Relaxed structures from a DFT study of C on O's site next to S on O's site in HfO2 (P21/c); at a 3-fold site of O

They can include metastable forms, forms that only their symmetry keeps from distorting, and reference structures, such as a clean host or a free molecule. Many lattices were held, and may come from another functional. Learned potentials proposed many of the starting structures, and made any amorphous part.

A supercell with the defect (1 C, 32 Hf, 62 O and 1 S atoms, charge +2), relaxed in r2SCAN:
96
Lattice="1.7293 0 -10.4475 9.3624 0 5.2101 -5.1136 -10.3633 0.0068" pbc="T T T"
O -1.436 -8.442 -9.478
Hf 0.405 -2.378 -9.348
Hf -2.476 -10.152 -8.941
O -0.709 -5.971 -8.685
O 4.357 -0.903 -8.664
O 1.037 -9.007 -7.932
O 1.053 -3.838 -7.936
O 1.575 -6.492 -7.743
O 1.544 -1.327 -7.728
O 3.4 -4.201 -7.11
O -1.768 -9.529 -7.024
Hf -0.005 -5.406 -6.752
Hf 5.031 -5.36 -6.768
Hf 5.08 -0.21 -6.754
Hf 2.184 -7.958 -6.315
Hf 2.17 -2.789 -6.307
Hf 7.317 -2.802 -6.31
O -1.193 -6.954 -6.044
O 3.908 -6.873 -6.038
O 3.839 -1.615 -5.895
O 0.633 -9.112 -5.352
O 5.674 -9.087 -5.318
O 0.618 -3.921 -5.337
O 5.711 -3.915 -5.336
O 1.105 -6.441 -5.129
O 6.207 -6.406 -5.121
O 1.083 -1.252 -5.123
O 6.214 -1.261 -5.144
O 2.958 -3.515 -4.457
O 2.916 -8.593 -4.4
O 8.002 -3.411 -4.392
O -2.159 -8.77 -4.332
Hf -0.461 -7.574 -4.153
Hf 4.689 -2.449 -4.167
Hf 4.645 -7.562 -4.11
Hf 1.803 -10.147 -3.768
Hf -3.458 -10.195 -3.739
Hf 1.755 -4.986 -3.714
Hf 6.895 -4.968 -3.693
O 8.629 -0.819 -3.467
O -1.647 -6.078 -3.429
O 3.477 -6.054 -3.412
O 3.29 -1.142 -3.079
O 0.213 -9.035 -2.774
O 5.279 -9.036 -2.707
O 0.14 -3.903 -2.736
O 5.304 -3.883 -2.719
O 0.548 -1.395 -2.571
O 5.893 -1.413 -2.588
O 0.677 -6.539 -2.516
O 5.802 -6.535 -2.505
O 2.413 -9.567 -1.763
O 7.606 -4.373 -1.785
O 2.478 -4.336 -1.822
C 2.997 -1.466 -1.622
Hf 9.318 -0.214 -1.553
Hf -0.911 -5.445 -1.527
Hf 4.233 -5.391 -1.541
Hf 4.712 -0.154 -1.46
Hf 1.225 -2.872 -1.183
Hf 6.437 -8.014 -1.104
Hf 1.388 -7.918 -1.065
Hf 6.458 -2.872 -1.106
S -2.747 -10.199 -1.034
O -2.045 -7.055 -0.87
O 3.102 -6.918 -0.81
O 8.16 -1.766 -0.849
O 4.858 -9.118 -0.101
O -0.294 -3.952 -0.099
O 4.842 -3.917 -0.116
O -0.116 -9.046 -0.039
O 0.244 -6.417 0.091
O 5.393 -6.445 0.114
O 0.199 -1.292 0.101
O 5.387 -1.282 0.137
O 2.102 -3.378 0.681
O 7.145 -3.468 0.815
O 2.121 -8.592 0.862
Hf -1.324 -7.553 1.109
Hf 3.813 -7.527 1.104
Hf 3.848 -2.423 1.132
Hf 8.854 -2.397 1.054
Hf 6.01 -4.993 1.529
Hf 0.893 -4.915 1.483
Hf 0.925 -10.104 1.581
O 2.627 -5.982 1.762
O 7.716 -0.836 1.771
O 4.549 -9.002 2.524
O 4.441 -3.817 2.501
O 4.889 -6.478 2.741
O 4.932 -1.327 2.723
O 1.639 -9.486 3.452
O 6.715 -4.38 3.452
Hf 8.463 -0.23 3.705
Hf 5.454 -7.853 4.229
O 7.291 -1.74 4.383

A supercell with the defect (1 C, 32 Hf, 62 O and 1 S atoms, charge +2), relaxed in HSE06:
96
Lattice="1.7293 0 -10.4475 9.3624 0 5.2101 -5.1136 -10.3633 0.0068" pbc="T T T"
O -1.427 -8.454 -9.496
Hf 0.404 -2.377 -9.349
Hf -2.47 -10.15 -8.942
O -0.72 -5.99 -8.665
O 4.352 -0.911 -8.656
O 1.048 -9.007 -7.937
O 1.063 -3.841 -7.944
O 1.565 -6.49 -7.735
O 1.535 -1.328 -7.723
O 3.408 -4.187 -7.126
O -1.76 -9.518 -7.035
Hf 5.023 -5.357 -6.767
Hf 5.076 -0.211 -6.754
Hf -0.007 -5.407 -6.749
Hf 2.188 -7.959 -6.314
Hf 2.175 -2.789 -6.309
Hf 7.322 -2.801 -6.309
O -1.202 -6.942 -6.026
O 3.897 -6.854 -6.018
O 3.835 -1.609 -5.886
O 0.643 -9.112 -5.357
O 5.68 -9.08 -5.324
O 0.631 -3.919 -5.345
O 5.719 -3.91 -5.341
O 1.095 -6.444 -5.121
O 6.2 -6.409 -5.113
O 1.074 -1.252 -5.118
O 6.204 -1.263 -5.137
O 2.969 -3.529 -4.474
O 2.927 -8.611 -4.417
O 8.015 -3.431 -4.41
O -2.155 -8.778 -4.341
Hf -0.465 -7.576 -4.15
Hf 4.687 -2.453 -4.17
Hf 4.64 -7.564 -4.109
Hf 1.806 -10.147 -3.766
Hf -3.458 -10.191 -3.744
Hf 1.762 -4.986 -3.714
Hf 6.902 -4.968 -3.69
O -1.654 -6.09 -3.413
O 3.467 -6.071 -3.393
O 8.617 -0.838 -3.449
O 3.282 -1.144 -3.072
O 0.218 -9.043 -2.777
O 5.29 -9.039 -2.714
O 0.156 -3.901 -2.743
O 5.316 -3.887 -2.725
O 0.538 -1.39 -2.568
O 5.884 -1.413 -2.582
O 0.668 -6.54 -2.509
O 5.792 -6.536 -2.496
O 2.43 -9.545 -1.783
O 7.618 -4.356 -1.801
O 2.488 -4.325 -1.839
C 2.992 -1.456 -1.638
Hf 9.315 -0.215 -1.556
Hf -0.911 -5.444 -1.528
Hf 4.23 -5.391 -1.541
Hf 4.706 -0.157 -1.458
Hf 1.236 -2.871 -1.188
Hf 6.441 -8.014 -1.103
Hf 1.394 -7.918 -1.062
Hf 6.462 -2.873 -1.105
S -2.75 -10.204 -1.039
O -2.055 -7.034 -0.855
O 3.089 -6.895 -0.788
O 8.148 -1.747 -0.83
O 4.869 -9.117 -0.108
O -0.281 -3.949 -0.106
O 4.854 -3.914 -0.121
O -0.106 -9.046 -0.046
O 0.235 -6.417 0.098
O 5.383 -6.446 0.124
O 0.19 -1.287 0.105
O 5.373 -1.28 0.141
O 2.11 -3.385 0.668
O 2.134 -8.609 0.844
O 7.158 -3.485 0.796
Hf -1.326 -7.551 1.108
Hf 3.809 -7.523 1.106
Hf 3.846 -2.425 1.135
Hf 8.851 -2.394 1.054
Hf 6.017 -4.992 1.53
Hf 0.896 -4.912 1.482
Hf 0.93 -10.101 1.582
O 2.615 -5.996 1.781
O 7.701 -0.854 1.792
O 4.562 -8.996 2.517
O 4.451 -3.816 2.494
O 4.921 -1.326 2.73
O 4.877 -6.472 2.751
O 1.652 -9.466 3.433
O 6.729 -4.359 3.433
Hf 8.46 -0.23 3.706
Hf 5.452 -7.845 4.234
O 7.279 -1.719 4.404

A supercell with the defect (1 C, 32 Hf, 62 O and 1 S atoms, charge +2), relaxed in PBEsol:
96
Lattice="1.7293 0 -10.4475 9.3624 0 5.2101 -5.1136 -10.3633 0.0068" pbc="T T T"
O -1.431 -8.443 -9.487
Hf 0.407 -2.374 -9.347
Hf -2.475 -10.149 -8.947
O -0.714 -5.975 -8.68
O 4.355 -0.905 -8.663
O 1.039 -9.006 -7.928
O 1.054 -3.838 -7.934
O 1.575 -6.493 -7.745
O 1.544 -1.328 -7.732
O 3.402 -4.202 -7.109
O -1.763 -9.526 -7.03
Hf -0.003 -5.41 -6.751
Hf 5.033 -5.365 -6.768
Hf 5.083 -0.215 -6.754
Hf 2.182 -7.964 -6.315
Hf 2.169 -2.793 -6.308
Hf 7.315 -2.805 -6.312
O -1.197 -6.951 -6.041
O 3.906 -6.873 -6.035
O 3.834 -1.611 -5.89
O 0.633 -9.113 -5.349
O 5.673 -9.087 -5.317
O 0.621 -3.921 -5.337
O 5.711 -3.915 -5.334
O 1.105 -6.441 -5.13
O 6.207 -6.406 -5.124
O 6.212 -1.261 -5.144
O 1.083 -1.249 -5.125
O 2.959 -3.512 -4.457
O 2.919 -8.594 -4.402
O 8.005 -3.414 -4.397
O -2.156 -8.771 -4.336
Hf -0.46 -7.567 -4.152
Hf 4.692 -2.446 -4.167
Hf 4.648 -7.559 -4.111
Hf 1.8 -10.142 -3.766
Hf -3.459 -10.19 -3.737
Hf 1.754 -4.98 -3.715
Hf 6.894 -4.963 -3.694
O 8.625 -0.821 -3.464
O -1.652 -6.079 -3.427
O 3.475 -6.054 -3.411
O 3.282 -1.145 -3.056
O 0.213 -9.031 -2.769
O 5.282 -9.038 -2.708
O 0.14 -3.902 -2.737
O 5.305 -3.883 -2.719
O 0.557 -1.394 -2.573
O 5.889 -1.414 -2.589
O 0.675 -6.538 -2.518
O 5.801 -6.537 -2.507
O 2.416 -9.567 -1.767
O 7.609 -4.371 -1.789
O 2.484 -4.333 -1.825
C 2.986 -1.464 -1.616
Hf 9.321 -0.219 -1.554
Hf -0.91 -5.448 -1.527
Hf 4.237 -5.397 -1.542
Hf 4.709 -0.154 -1.456
Hf 1.225 -2.879 -1.182
Hf 6.435 -8.02 -1.105
Hf 1.384 -7.924 -1.067
Hf 6.455 -2.874 -1.107
S -2.756 -10.208 -1.01
O -2.047 -7.05 -0.867
O 3.097 -6.915 -0.808
O 8.158 -1.764 -0.848
O 4.858 -9.118 -0.101
O -0.298 -3.953 -0.096
O 4.845 -3.918 -0.116
O -0.121 -9.045 -0.035
O 0.244 -6.417 0.09
O 5.391 -6.444 0.11
O 0.2 -1.294 0.099
O 5.394 -1.28 0.138
O 2.103 -3.384 0.682
O 7.15 -3.469 0.81
O 2.123 -8.596 0.855
Hf -1.32 -7.548 1.11
Hf 3.814 -7.522 1.102
Hf 3.849 -2.418 1.124
Hf 8.858 -2.392 1.052
Hf 6.006 -4.986 1.526
Hf 0.891 -4.911 1.484
Hf 0.926 -10.1 1.582
O 2.623 -5.986 1.766
O 7.718 -0.838 1.777
O 4.553 -8.999 2.524
O 4.44 -3.814 2.499
O 4.889 -6.477 2.738
O 4.931 -1.327 2.72
O 1.646 -9.483 3.449
O 6.717 -4.375 3.446
Hf 8.471 -0.234 3.706
Hf 5.454 -7.857 4.226
O 7.29 -1.736 4.386

A supercell with the defect (1 C, 32 Hf, 62 O and 1 S atoms, charge +2), relaxed in RPBE:
96
Lattice="1.7293 0 -10.4475 9.3624 0 5.2101 -5.1136 -10.3633 0.0068" pbc="T T T"
O -1.454 -8.418 -9.455
Hf 0.4 -2.38 -9.343
Hf -2.481 -10.154 -8.943
O -0.685 -5.938 -8.727
O 4.364 -0.889 -8.679
O 1.022 -9.004 -7.925
O 1.039 -3.833 -7.925
O 1.59 -6.496 -7.754
O 1.554 -1.327 -7.733
O 3.385 -4.224 -7.085
O -1.782 -9.546 -7.006
Hf -0.001 -5.406 -6.756
Hf 5.038 -5.363 -6.776
Hf 5.083 -0.21 -6.757
Hf 2.181 -7.96 -6.317
Hf 2.165 -2.787 -6.304
Hf 7.311 -2.802 -6.315
O -1.177 -6.978 -6.074
O 3.928 -6.906 -6.074
O 3.84 -1.616 -5.9
O 0.619 -9.114 -5.344
O 5.661 -9.094 -5.312
O 0.605 -3.926 -5.328
O 5.694 -3.919 -5.333
O 6.224 -1.256 -5.155
O 1.118 -6.435 -5.14
O 6.22 -6.4 -5.137
O 1.098 -1.246 -5.123
O 2.891 -8.554 -4.364
O 2.939 -3.487 -4.43
O 7.973 -3.373 -4.359
O -2.164 -8.761 -4.306
Hf -0.459 -7.57 -4.157
Hf 4.691 -2.446 -4.166
Hf 4.649 -7.56 -4.114
Hf 1.799 -10.144 -3.768
Hf -3.454 -10.196 -3.722
Hf 1.75 -4.983 -3.712
Hf 6.892 -4.97 -3.698
O -1.636 -6.051 -3.459
O 8.651 -0.781 -3.499
O 3.499 -6.017 -3.448
O 3.296 -1.143 -3.042
O 0.197 -9.028 -2.768
O 5.262 -9.031 -2.698
O 0.119 -3.903 -2.727
O 5.294 -3.879 -2.715
O 0.565 -1.401 -2.571
O 5.904 -1.416 -2.599
O 0.689 -6.541 -2.527
O 5.817 -6.538 -2.519
O 2.464 -4.357 -1.793
O 7.585 -4.41 -1.757
O 2.381 -9.609 -1.726
C 2.994 -1.482 -1.582
Hf -0.917 -5.449 -1.527
Hf 4.236 -5.394 -1.545
Hf 4.71 -0.155 -1.458
Hf 9.318 -0.212 -1.548
Hf 1.216 -2.875 -1.171
Hf 6.433 -8.015 -1.106
Hf 1.381 -7.92 -1.069
Hf 6.458 -2.872 -1.11
S -2.756 -10.209 -1.002
O -2.019 -7.106 -0.911
O 3.127 -6.962 -0.852
O 8.189 -1.805 -0.885
O 4.845 -9.121 -0.089
O -0.318 -3.96 -0.087
O 4.828 -3.919 -0.119
O -0.134 -9.052 -0.029
O 0.255 -6.417 0.08
O 5.407 -6.441 0.101
O 0.205 -1.297 0.101
O 5.417 -1.282 0.132
O 2.085 -3.366 0.704
O 7.122 -3.433 0.847
O 2.094 -8.556 0.895
Hf -1.324 -7.559 1.105
Hf 3.816 -7.532 1.099
Hf 3.845 -2.414 1.111
Hf 8.858 -2.398 1.054
Hf 6 -4.99 1.525
Hf 0.889 -4.918 1.484
Hf 0.925 -10.107 1.582
O 2.649 -5.954 1.724
O 7.75 -0.795 1.734
O 4.538 -9.005 2.535
O 4.424 -3.81 2.5
O 4.904 -6.489 2.725
O 4.944 -1.329 2.709
O 1.615 -9.525 3.488
O 6.683 -4.421 3.488
Hf 8.469 -0.231 3.707
Hf 5.462 -7.863 4.219
O 7.314 -1.78 4.345
